Relaxed structures: In0.8125Ga0.1875As/In0.125Al0.875As0.6875Sb0.3125 on InP(001)

Each layer is strained to the substrate's lattice, and an alloy is one quasirandom cell.

A superlattice of the two layers (Al21As42Ga5In22Sb6), relaxed in r2SCAN:
96
Lattice="8.3226 0 0 0 8.3226 0 0 0 35.9388" pbc="T T T"
Ga 4.178 4.215 0.696
In 8.294 4.275 0.722
In 4.182 8.281 0.672
In 8.285 8.203 0.781
As 2.181 4.195 2.133
As 6.132 4.279 2.232
As 2.111 8.298 2.257
As 6.19 8.19 2.362
In 2.121 2.124 3.744
In 6.204 2.111 3.75
In 2.13 6.205 3.803
Ga 6.176 6.193 3.807
As 8.221 6.222 5.203
As 0.004 2.084 5.271
As 4.161 2.178 5.392
As 4.249 6.142 5.358
Ga 4.178 4.165 6.844
In 8.308 4.171 6.83
In 8.303 8.298 6.828
In 4.175 8.314 6.85
As 2.178 4.169 8.296
As 6.146 4.155 8.32
As 6.236 0.002 8.439
As 2.082 8.318 8.414
In 2.122 2.12 9.963
In 6.208 2.119 9.966
In 2.121 6.205 9.953
In 6.204 6.201 9.956
As 8.316 2.095 11.504
As 0 6.219 11.479
As 4.177 2.172 11.625
As 4.163 6.151 11.597
Ga 4.179 4.179 13.07
In 8.302 4.17 13.091
In 4.181 8.308 13.101
In 8.298 8.305 13.061
As 2.192 4.156 14.508
As 2.067 0.007 14.624
As 6.13 4.242 14.599
As 6.251 8.223 14.712
In 2.105 6.205 16.13
Ga 6.21 6.199 16.128
In 2.129 2.119 16.152
In 6.202 2.105 16.151
As 8.224 6.12 17.57
As 0.004 2.197 17.678
As 4.255 6.238 17.657
As 4.165 2.07 17.811
Al 4.187 4.204 19.078
Al 8.302 4.187 19.096
Al 4.18 8.266 19.095
In 8.315 8.292 19.075
As 2.097 4.218 20.441
As 6.231 4.189 20.494
As 2.188 8.265 20.557
As 6.143 8.286 20.571
Al 2.187 2.116 21.787
Al 6.149 2.092 21.831
Al 6.224 6.222 21.947
Al 2.105 6.2 21.959
Sb 0.02 2.092 23.296
As 4.156 2.116 23.266
As 8.313 6.204 23.334
As 4.176 6.208 23.361
Al 4.145 0.038 24.642
Al 4.235 4.122 24.739
Al 0.031 8.218 24.762
Al 8.241 4.235 24.854
As 6.197 4.057 26.236
Sb 6.213 0.107 26.255
Sb 2.124 4.162 26.329
Sb 2.128 0.016 26.352
In 6.113 6.154 27.805
Al 6.222 2.195 27.88
Al 2.232 6.238 27.921
Al 2.091 2.11 27.98
As 8.295 2.2 29.296
As 4.179 2.104 29.362
Sb 0.063 6.159 29.378
As 4.1 6.235 29.478
Al 4.161 0.022 30.79
Al 4.142 4.15 30.808
In 8.305 0.122 30.921
Al 0.006 4.051 30.915
As 6.198 4.15 32.217
As 2.23 0.029 32.332
As 6.076 0.01 32.331
As 2.114 4.126 32.255
Al 6.078 2.115 33.634
Al 2.115 6.216 33.649
Al 6.202 6.21 33.647
Al 2.239 2.104 33.689
As 8.317 6.257 34.948
Sb 8.296 2.059 35.035
As 4.162 6.135 35.07
As 4.186 2.194 35.191
